Relaxed crystal structures

Cu2MgO3 (Pmmn), relaxed in PBE:
{"group": "Pmmn", "origin": 2, "cell": {"a": 4.065, "b": 9.515, "c": 3.256}, "sites": [["Cu", "4e", 0.25, 0.5869, 0.1505], ["Mg", "2a", 0.25, 0.25, 0.3959], ["O", "2b", 0.25, 0.75, 0.4897], ["O", "4e", 0.25, 0.098, 0.9021]]}

MgTi2O4 (P-4m2), relaxed in PBE:
{"group": "P-4m2", "cell": {"a": 6.027, "c": 8.507}, "sites": [["Mg", "1a", 0, 0, 0], ["Mg", "1c", 0.5, 0.5, 0.5], ["Mg", "2g", 0, 0.5, 0.2367], ["Ti", "4j", 0.2316, 0, 0.3864], ["Ti", "4k", 0.243, 0.5, 0.8682], ["O", "4j", 0.2443, 0, 0.6254], ["O", "4j", 0.2664, 0, 0.1341], ["O", "4k", 0.2306, 0.5, 0.6355], ["O", "4k", 0.2729, 0.5, 0.1107]]}

MgV2O4 (Fd-3m), relaxed in PBE:
{"group": "Fd-3m", "origin": 2, "cell": {"a": 8.422}, "sites": [["Mg", "8a", 0.125, 0.125, 0.125], ["V", "16d", 0.5, 0.5, 0.5], ["O", "32e", 0.2594, 0.2594, 0.2594]]}

Mg3B2O2 (R-3m), relaxed in PBE:
{"group": "R-3m", "cell": {"a": 3.04, "c": 25.473}, "sites": [["Mg", "3a", 0, 0, 0], ["Mg", "6c", 0, 0, 0.4308], ["O", "6c", 0, 0, 0.2855], ["B", "6c", 0, 0, 0.1661]]}

MgTi2B2O2 (R-3m), relaxed in PBE:
{"group": "R-3m", "cell": {"a": 2.989, "c": 25.135}, "sites": [["Mg", "3a", 0, 0, 0], ["Ti", "6c", 0, 0, 0.4379], ["O", "6c", 0, 0, 0.2856], ["B", "6c", 0, 0, 0.1662]]}

Mg4Ti4B6O5 (R-3m), relaxed in PBE:
{"group": "R-3m", "cell": {"a": 3.01, "c": 66.544}, "sites": [["O", "3a", 0, 0, 0], ["Mg", "6c", 0, 0, 0.3149], ["O", "6c", 0, 0, 0.3702], ["Mg", "6c", 0, 0, 0.0554], ["O", "6c", 0, 0, 0.26], ["Ti", "6c", 0, 0, 0.428], ["Ti", "6c", 0, 0, 0.4756], ["B", "6c", 0, 0, 0.118], ["B", "6c", 0, 0, 0.2151], ["B", "6c", 0, 0, 0.1667]]}

Sc4Mg4B6O5 (R-3m), relaxed in PBE:
{"group": "R-3m", "cell": {"a": 3.093, "c": 69.316}, "sites": [["O", "3a", 0, 0, 0], ["Mg", "6c", 0, 0, 0.3158], ["O", "6c", 0, 0, 0.3684], ["Mg", "6c", 0, 0, 0.0527], ["O", "6c", 0, 0, 0.2634], ["Sc", "6c", 0, 0, 0.4241], ["Sc", "6c", 0, 0, 0.4745], ["B", "6c", 0, 0, 0.115], ["B", "6c", 0, 0, 0.2177], ["B", "6c", 0, 0, 0.1667]]}

Mg6Al2B6O5 (R-3m), relaxed in PBE:
{"group": "R-3m", "cell": {"a": 3.029, "c": 67.914}, "sites": [["O", "3a", 0, 0, 0], ["Mg", "6c", 0, 0, 0.3153], ["O", "6c", 0, 0, 0.3695], ["Mg", "6c", 0, 0, 0.0542], ["O", "6c", 0, 0, 0.2611], ["Al", "6c", 0, 0, 0.4262], ["Mg", "6c", 0, 0, 0.4749], ["B", "6c", 0, 0, 0.1138], ["B", "6c", 0, 0, 0.2182], ["B", "6c", 0, 0, 0.1667]]}

Mg4V4B6O5 (R-3m), relaxed in PBE:
{"group": "R-3m", "cell": {"a": 2.983, "c": 64.756}, "sites": [["O", "3a", 0, 0, 0], ["Mg", "6c", 0, 0, 0.3143], ["O", "6c", 0, 0, 0.3714], ["Mg", "6c", 0, 0, 0.0571], ["O", "6c", 0, 0, 0.2578], ["V", "6c", 0, 0, 0.431], ["V", "6c", 0, 0, 0.4765], ["B", "6c", 0, 0, 0.1197], ["B", "6c", 0, 0, 0.2139], ["B", "6c", 0, 0, 0.1666]]}

Mg4Ti4B6O5 (P-3m1), relaxed in PBE:
{"group": "P-3m1", "cell": {"a": 3.004, "c": 22.406}, "sites": [["O", "1a", 0, 0, 0], ["Mg", "2d", "1/3", "2/3", 0.9452], ["O", "2d", "1/3", "2/3", 0.1097], ["Mg", "2c", 0, 0, 0.1644], ["O", "2d", "1/3", "2/3", 0.7794], ["Ti", "2c", 0, 0, 0.2862], ["Ti", "2c", 0, 0, 0.4277], ["B", "2d", "1/3", "2/3", 0.3555], ["B", "2d", "1/3", "2/3", 0.6439], ["B", "2d", "1/3", "2/3", 0.5001]]}
